Relaxed surfaces of Zr2AlSi3 (Amm2)

Miller indices refer to the conventional cell with roughly a = 3.7 Å, b = 3.7 Å, c = 15.0 Å. A slab's termination, or an adsorbate's site, needn't be the most stable one. Unless it was free, the lattice is the bulk crystal's, which may come from another functional.

A (102) slab (3 Al, 9 Si and 6 Zr atoms), relaxed in r2SCAN with the first 11 atoms held:
18
Lattice="3.7744 0 0 1.8872 8.2099 0 0 0 24.0044" pbc="T T F"
Si 3.775 6.057 6.326
Si 3.775 2.318 6.827
Zr 1.888 7.78 7.233
Zr 1.887 4.366 7.564
Al 1.887 1.527 8.286
Si 3.774 6.371 8.657
Si 3.774 4.135 9.559
Si 3.774 0.747 9.921
Zr 1.887 6.16 10.584
Zr 1.887 2.726 10.924
Al 3.774 8.13 11.581
Si 3.774 4.733 11.937
Si 3.775 2.454 12.836
Si 1.887 7.349 13.33
Zr 1.888 4.41 13.857
Zr 1.887 1.099 14.285
Al 3.774 6.44 14.692
Si 3.774 2.844 15.158

A (102) slab with H added as an adsorbate (6 Al, 1 H, 18 Si and 12 Zr atoms), relaxed in r2SCAN with the first 22 atoms held:
37
Lattice="7.5488 0 0 1.8872 8.2099 0 0 0 24.0044" pbc="T T F"
Si 3.775 6.057 6.326
Si 7.55 6.057 6.326
Si 3.775 2.318 6.827
Si 7.55 2.318 6.827
Zr 1.888 7.78 7.233
Zr 5.663 7.78 7.233
Zr 1.887 4.366 7.564
Zr 5.661 4.366 7.564
Al 1.887 1.527 8.286
Al 5.662 1.527 8.286
Si 3.774 6.371 8.657
Si 7.549 6.371 8.657
Si 3.774 4.135 9.559
Si 7.549 4.135 9.559
Si 3.774 0.747 9.921
Si 7.549 0.747 9.921
Zr 1.887 6.16 10.584
Zr 5.662 6.16 10.584
Zr 1.887 2.726 10.924
Zr 5.662 2.726 10.924
Al 3.774 8.13 11.581
Al 7.549 8.13 11.581
Si 3.774 4.723 11.935
Si 7.55 4.727 11.946
Si 3.771 2.445 12.839
Si 7.552 2.438 12.833
Si 1.885 7.315 13.284
Si 5.665 7.319 13.281
Zr 1.892 4.412 13.868
Zr 5.658 4.405 13.858
Zr 1.889 1.059 14.314
Zr 5.661 1.085 14.277
Al 3.781 6.448 14.726
Al 7.544 6.455 14.726
Si 7.555 2.836 15.148
Si 3.771 2.834 15.157
H 3.774 7.777 15.777

A (102) slab with H added as an adsorbate (6 Al, 1 H, 18 Si and 12 Zr atoms), relaxed in r2SCAN with the first 22 atoms held:
37
Lattice="7.5488 0 0 1.8872 8.2099 0 0 0 24.0044" pbc="T T F"
Si 3.774 2.847 6.345
Si 7.548 2.847 6.345
Al 3.774 6.448 6.801
Al 7.549 6.448 6.801
Zr 1.886 1.1 7.218
Zr 5.661 1.1 7.218
Zr 1.888 4.413 7.643
Zr 5.662 4.413 7.643
Si 1.888 7.349 8.172
Si 5.662 7.349 8.172
Si 3.774 2.46 8.667
Si 7.549 2.46 8.667
Si 3.774 4.745 9.559
Si 7.549 4.745 9.559
Al 3.774 8.13 9.923
Al 7.549 8.13 9.923
Zr 1.887 2.726 10.581
Zr 5.662 2.726 10.581
Zr 1.887 6.16 10.92
Zr 5.662 6.16 10.92
Si 3.774 0.747 11.583
Si 7.549 0.747 11.583
Si 3.773 4.112 11.981
Si 7.546 4.139 11.966
Si 3.778 6.383 12.843
Si 7.548 6.385 12.851
Al 1.902 1.555 13.217
Al 5.651 1.551 13.213
Zr 1.902 4.398 13.963
Zr 5.647 4.395 13.965
Zr 1.886 7.805 14.269
Zr 5.664 7.807 14.256
Si 7.549 2.393 14.65
Si 3.784 2.345 14.722
Si 3.774 6.099 15.176
Si 7.55 6.09 15.184
H 7.553 1.305 15.781

A (102) slab with N added as an adsorbate (6 Al, 1 N, 18 Si and 12 Zr atoms), relaxed in r2SCAN with the first 22 atoms held:
37
Lattice="7.5488 0 0 1.8872 8.2099 0 0 0 24.0044" pbc="T T F"
Si 3.775 6.057 6.326
Si 7.55 6.057 6.326
Si 3.775 2.318 6.827
Si 7.55 2.318 6.827
Zr 1.888 7.78 7.233
Zr 5.663 7.78 7.233
Zr 1.887 4.366 7.564
Zr 5.661 4.366 7.564
Al 1.887 1.527 8.286
Al 5.662 1.527 8.286
Si 3.774 6.371 8.657
Si 7.549 6.371 8.657
Si 3.774 4.135 9.559
Si 7.549 4.135 9.559
Si 3.774 0.747 9.921
Si 7.549 0.747 9.921
Zr 1.887 6.16 10.584
Zr 5.662 6.16 10.584
Zr 1.887 2.726 10.924
Zr 5.662 2.726 10.924
Al 3.774 8.13 11.581
Al 7.549 8.13 11.581
Si 7.557 4.608 11.88
Si 3.771 4.698 11.905
Si 7.571 2.432 12.874
Si 3.755 2.455 12.885
Si 2.121 7.347 13.396
Si 5.426 7.363 13.38
Al 7.546 6.399 13.685
Zr 1.961 4.442 13.897
Zr 5.584 4.436 13.884
Zr 5.681 1.133 14.222
Zr 1.88 1.094 14.356
Si 7.541 2.945 15.192
Si 3.782 2.944 15.3
N 3.799 4.705 15.33
Al 3.781 6.546 15.289

A (102) slab with N added as an adsorbate (6 Al, 1 N, 18 Si and 12 Zr atoms), relaxed in r2SCAN with the first 22 atoms held:
37
Lattice="7.5488 0 0 1.8872 8.2099 0 0 0 24.0044" pbc="T T F"
Si 3.774 2.847 6.345
Si 7.548 2.847 6.345
Al 3.774 6.448 6.801
Al 7.549 6.448 6.801
Zr 1.886 1.1 7.218
Zr 5.661 1.1 7.218
Zr 1.888 4.413 7.643
Zr 5.662 4.413 7.643
Si 1.888 7.349 8.172
Si 5.662 7.349 8.172
Si 3.774 2.46 8.667
Si 7.549 2.46 8.667
Si 3.774 4.745 9.559
Si 7.549 4.745 9.559
Al 3.774 8.13 9.923
Al 7.549 8.13 9.923
Zr 1.887 2.726 10.581
Zr 5.662 2.726 10.581
Zr 1.887 6.16 10.92
Zr 5.662 6.16 10.92
Si 3.774 0.747 11.583
Si 7.549 0.747 11.583
Si 3.773 4.137 11.946
Si 7.544 4.116 11.93
Si 7.536 6.361 12.848
Si 3.786 6.369 12.886
Al 1.915 1.526 13.223
Al 5.628 1.536 13.24
Zr 5.69 4.35 13.921
Zr 1.857 4.361 13.915
Zr 1.878 7.749 14.252
Zr 5.667 7.76 14.285
Si 7.551 2.284 14.681
Si 3.788 2.399 14.899
Si 7.539 6.016 15.18
N 3.765 4.078 15.341
Si 3.776 5.848 15.297

A (102) slab (6 Al, 18 Si and 12 Zr atoms), relaxed in r2SCAN with the first 22 atoms held:
36
Lattice="7.5488 0 0 1.8872 8.2099 0 0 0 24.0044" pbc="T T F"
Si 3.775 6.057 6.326
Si 7.55 6.057 6.326
Si 3.775 2.318 6.827
Si 7.55 2.318 6.827
Zr 1.888 7.78 7.233
Zr 5.663 7.78 7.233
Zr 1.887 4.366 7.564
Zr 5.661 4.366 7.564
Al 1.887 1.527 8.286
Al 5.662 1.527 8.286
Si 3.774 6.371 8.657
Si 7.549 6.371 8.657
Si 3.774 4.135 9.559
Si 7.549 4.135 9.559
Si 3.774 0.747 9.921
Si 7.549 0.747 9.921
Zr 1.887 6.16 10.584
Zr 5.662 6.16 10.584
Zr 1.887 2.726 10.924
Zr 5.662 2.726 10.924
Al 3.774 8.13 11.581
Al 7.549 8.13 11.581
Si 3.773 4.735 11.938
Si 7.552 4.729 11.936
Si 3.773 2.455 12.838
Si 7.55 2.455 12.835
Si 1.893 7.351 13.339
Si 5.658 7.351 13.337
Zr 1.889 4.404 13.858
Zr 5.66 4.406 13.852
Zr 1.889 1.093 14.284
Zr 5.666 1.099 14.275
Al 3.775 6.43 14.701
Al 7.551 6.422 14.673
Si 3.778 2.842 15.157
Si 7.552 2.845 15.153
